Relaxed structures from a DFT study of gaseous NbF3Cl2; name: dichlorotrifluoroniobium

They can include metastable forms and fragments. An ion may have rearranged or come apart. Learned potentials proposed many of the starting structures.

The neutral form of NbF3Cl2 (2 Cl, 3 F and 1 Nb atoms, singlet), relaxed in ωB97X-D3(BJ):
6
pbc="F F F"
Nb 0.003 -0.059 0.022
F -0.744 -0.776 -1.528
F 0.096 -1.775 0.666
F 0.749 0.495 1.638
Cl 1.697 0.86 -1.147
Cl -1.802 1.255 0.349

The cation of NbF3Cl2 (2 Cl, 3 F and 1 Nb atoms, charge +1, doublet), relaxed in ωB97X-D3(BJ):
6
pbc="F F F"
Nb 0.101 -0.288 0.074
F 0.342 -1.304 -1.379
F -1.016 -1.31 1.058
F 1.538 -0.238 1.141
Cl 0.633 1.792 -1.007
Cl -1.598 1.347 0.113

The anion of NbF3Cl2 (2 Cl, 3 F and 1 Nb atoms, charge -1, doublet), relaxed in ωB97X-D3(BJ):
6
pbc="F F F"
Nb 0.015 0.033 0.026
F -0.731 0.131 -1.715
F 0.035 -1.805 0.487
F 0.607 1.472 1.069
Cl 2.259 -0.134 -0.897
Cl -2.184 0.302 1.03
